Relaxed structures: R-3c ScBO3(10-11) on P42/mnm TiO2(101)

2 cells of ScBO3(10-11) on 2 of TiO2(101), with [1-210] along [010]; the film is strained by +3.6% and −3.7% in the plane and +0.4% along its normal. The learned potential PET-MAD placed the film on the substrate, for up to three pairs of terminations. DFT then relaxed up to 6 Å on each side of the interface, with the rest of the substrate held and the rest of the film rigid, and the same atoms of each slab alone.

The interface (20 B, 124 O, 20 Sc and 32 Ti atoms), relaxed in r2SCAN+rVV10:
196
Lattice="4.5875 0 0 0 10.9163 0 0 0 53.76" pbc="T T F"
O 0.961 1.795 7.042
O 1.33 4.523 7.043
O 0.961 7.253 7.042
O 1.33 9.981 7.043
Ti 0.228 0.342 7.847
Ti 2.066 3.07 7.847
Ti 0.228 5.8 7.847
Ti 2.066 8.528 7.847
O 3.197 1.435 8.486
O 3.683 4.165 8.488
O 3.197 6.893 8.486
O 3.683 9.623 8.488
O 0.923 0.213 9.519
O 1.37 2.943 9.52
O 0.923 5.671 9.519
O 1.37 8.401 9.52
Ti 2.401 1.361 10.199
Ti 4.48 4.089 10.197
Ti 2.401 6.819 10.199
Ti 4.48 9.547 10.197
O 3.674 2.569 10.988
O 3.206 5.298 10.988
O 3.674 8.027 10.988
O 3.206 10.756 10.988
O 1.404 1.347 11.957
O 0.891 4.076 11.958
O 1.404 6.805 11.957
O 0.891 9.534 11.958
Ti 0 2.554 12.725
Ti 2.294 5.283 12.725
Ti 0 8.012 12.725
Ti 2.294 10.741 12.725
O 3.689 0.998 13.481
O 3.192 3.727 13.481
O 3.689 6.456 13.481
O 3.192 9.185 13.481
O 0.898 2.507 14.454
O 1.396 5.237 14.454
O 0.898 7.966 14.454
O 1.396 10.695 14.454
Ti 0 0.952 15.211
Ti 2.294 3.681 15.211
Ti 0 6.41 15.211
Ti 2.294 9.139 15.211
O 3.192 2.125 15.967
O 3.689 4.854 15.967
O 3.192 7.583 15.967
O 3.689 10.312 15.967
O 0.898 0.905 16.94
O 1.396 3.634 16.94
O 0.898 6.363 16.94
O 1.396 9.092 16.94
Ti 2.294 2.078 17.696
Ti 0 4.807 17.696
Ti 2.294 7.536 17.696
Ti 0 10.265 17.696
O 3.192 0.522 18.453
O 3.689 3.251 18.453
O 3.192 5.98 18.453
O 3.689 8.71 18.453
O 1.396 2.032 19.426
O 0.898 4.761 19.426
O 1.396 7.49 19.426
O 0.898 10.219 19.426
Ti 2.294 0.476 20.182
Ti 0 3.205 20.182
Ti 2.294 5.934 20.182
Ti 0 8.663 20.182
O 3.692 1.636 20.927
O 3.164 4.368 20.91
O 3.692 7.128 20.945
O 3.178 9.851 20.962
O 1.392 0.451 21.927
O 0.852 3.164 21.92
O 1.412 5.911 21.906
O 0.908 8.633 21.926
Ti 0.009 1.637 22.642
Ti 2.337 4.426 22.673
Ti 0.059 7.053 22.724
Ti 2.221 9.826 22.679
O 3.115 2.73 23.331
O 3.747 5.462 23.324
O 3.693 0.003 23.426
O 3.223 8.281 23.451
O 0.808 1.578 24.418
O 1.427 4.333 24.387
O 0.914 7.089 24.396
O 1.388 9.798 24.462
Ti 2.238 2.649 24.967
Ti 2.434 8.094 25.093
Ti 4.452 10.756 25.122
Ti 4.557 5.341 25.252
O 3.232 6.621 25.546
O 3.188 1.206 25.721
O 3.681 3.785 25.779
O 3.63 9.425 26.163
O 0.679 5.567 26.966
O 1.626 2.587 27.066
O 0.662 0.475 27.167
Sc 4.089 2.37 27.186
B 1.766 1.232 27.51
B 4.468 6.114 27.992
O 3.159 6.294 27.954
Sc 4.069 9.923 28.3
O 2.777 0.905 28.374
O 1.263 9.133 28.576
O 3.74 3.657 28.702
Sc 2.034 4.903 28.721
O 0.6 6.29 29.135
O 3.297 8.617 29.648
B 1.908 8.686 29.691
O 1.146 3.12 29.771
B 4.375 3.219 29.847
O 0.375 0.275 30.522
O 2.688 5.609 30.59
Sc 1.999 1.51 30.789
Sc 4.222 7.031 30.76
O 3.659 2.83 30.936
O 1.298 8.36 30.887
O 0.608 5.349 31.738
B 1.976 5.338 31.727
O 2.933 10.78 31.671
B 4.315 10.818 31.675
O 1.33 2.393 32.563
O 3.624 7.852 32.563
Sc 4.288 3.719 32.724
Sc 1.994 9.177 32.724
O 2.655 5.045 32.885
O 0.361 10.504 32.885
B 2.003 2.077 33.723
O 3.373 2.075 33.723
O 1.08 7.533 33.723
B 4.296 7.535 33.723
O 0.364 4.56 34.564
O 2.657 10.018 34.564
Sc 4.286 0.432 34.723
Sc 1.992 5.89 34.723
O 1.331 1.757 34.883
O 3.625 7.215 34.883
O 2.906 4.247 35.724
B 4.277 4.246 35.723
O 0.613 9.705 35.724
B 1.984 9.704 35.723
O 3.624 1.277 36.562
O 1.33 6.735 36.562
Sc 1.994 2.603 36.723
Sc 4.288 8.061 36.723
O 0.361 3.929 36.883
O 2.655 9.387 36.883
O 1.08 0.959 37.722
B 4.296 0.96 37.722
B 2.003 6.418 37.722
O 3.373 6.417 37.722
O 2.657 3.443 38.563
O 0.364 8.901 38.563
Sc 4.286 4.774 38.722
Sc 1.992 10.232 38.722
O 3.625 0.641 38.882
O 1.331 6.099 38.882
O 0.613 3.131 39.723
B 1.984 3.129 39.722
O 2.906 8.589 39.723
B 4.277 8.588 39.722
O 1.33 0.161 40.562
O 3.624 5.619 40.562
Sc 4.288 1.486 40.722
Sc 1.994 6.944 40.722
O 2.655 2.813 40.883
O 0.361 8.271 40.883
O 1.086 5.303 41.734
B 4.308 5.285 41.696
B 2.002 10.742 41.721
O 3.373 10.768 41.745
O 0.344 2.39 42.438
O 2.658 7.756 42.579
Sc 1.982 3.643 42.721
Sc 4.276 9.076 42.787
O 3.642 4.922 42.852
O 1.328 10.399 42.874
B 4.306 2.04 43.595
O 2.956 2.083 43.765
B 2.02 7.383 43.767
O 0.64 7.458 43.785
Sc 4.272 5.791 44.582
O 3.627 9.918 44.594
Sc 2.017 0.273 44.724
O 0.497 1.729 44.664
O 1.348 4.411 44.652
O 2.689 6.904 44.83
B 2.057 3.953 45.748
B 4.213 10.493 45.725
O 3.421 4.228 45.836
O 0.898 10.284 46.048
O 3.429 0.576 46.336
Sc 4.27 2.43 46.338
O 1.535 3.132 46.709

The strained slab of R-3c ScBO3(10-11) alone (20 B, 60 O and 20 Sc atoms), relaxed in r2SCAN+rVV10:
100
Lattice="4.5875 0 0 0 10.9163 0 0 0 33.6" pbc="T T F"
O 2.476 2.118 6.823
Sc 4.341 2.802 7.179
O 0.584 4.66 7.2
O 3.11 5.875 7.482
O 0.591 1.01 7.695
B 1.956 1.292 7.784
B 4.383 5.662 7.805
O 1.325 9.26 8.694
Sc 1.988 4.96 8.799
O 2.664 0.834 8.878
O 3.511 3.51 8.852
O 0.384 6.237 8.935
Sc 4.324 10.366 8.934
O 1.053 3.145 9.749
O 3.373 8.694 9.736
B 1.991 8.772 9.757
B 4.289 3.191 9.92
O 2.681 5.753 10.649
O 0.369 0.315 10.67
Sc 4.321 7.077 10.739
Sc 2.03 1.587 10.806
O 1.356 8.394 10.943
O 3.665 2.846 11.08
O 0.636 5.381 11.778
B 2.007 5.411 11.803
O 2.924 10.845 11.787
B 4.291 10.868 11.827
O 1.355 2.422 12.641
O 3.648 7.88 12.641
Sc 4.312 3.747 12.801
Sc 2.018 9.205 12.801
O 2.679 5.074 12.962
O 0.386 10.532 12.962
B 2.027 2.105 13.801
O 3.398 2.103 13.801
O 1.104 7.562 13.801
B 4.321 7.563 13.801
O 0.388 4.588 14.642
O 2.682 10.046 14.642
Sc 4.31 0.46 14.801
Sc 2.017 5.918 14.801
O 1.355 1.785 14.96
O 3.649 7.244 14.96
O 2.931 4.275 15.801
B 4.302 4.274 15.801
O 0.637 9.733 15.801
B 2.008 9.732 15.801
O 3.648 1.305 16.64
O 1.355 6.763 16.64
Sc 2.018 2.631 16.8
Sc 4.312 8.089 16.8
O 0.386 3.957 16.961
O 2.679 9.415 16.961
O 1.104 0.987 17.8
B 4.321 0.989 17.8
B 2.027 6.447 17.8
O 3.398 6.445 17.8
O 2.682 3.472 18.641
O 0.388 8.93 18.641
Sc 4.31 4.802 18.8
Sc 2.017 10.26 18.8
O 3.649 0.669 18.959
O 1.355 6.127 18.959
O 0.637 3.159 19.8
B 2.008 3.158 19.8
O 2.931 8.617 19.8
B 4.302 8.616 19.8
O 1.355 0.189 20.639
O 3.648 5.647 20.639
Sc 4.312 1.514 20.799
Sc 2.018 6.973 20.799
O 2.679 2.841 20.96
O 0.386 8.299 20.96
O 1.11 5.332 21.811
B 4.332 5.313 21.773
B 2.026 10.77 21.799
O 3.397 10.797 21.823
O 0.369 2.419 22.515
O 2.682 7.784 22.656
Sc 2.007 3.672 22.798
O 3.666 4.95 22.93
Sc 4.3 9.105 22.864
O 1.352 10.427 22.952
B 4.33 2.069 23.673
O 2.98 2.111 23.843
B 2.045 7.411 23.844
O 0.664 7.487 23.862
O 0.521 1.757 24.742
O 1.372 4.439 24.73
Sc 4.296 5.819 24.66
O 3.651 9.946 24.672
Sc 2.042 0.302 24.802
O 2.713 6.933 24.908
B 2.082 3.981 25.825
B 4.237 10.521 25.803
O 3.445 4.256 25.913
O 0.922 10.312 26.126
O 3.453 0.605 26.413
Sc 4.295 2.458 26.416
O 1.559 3.16 26.787
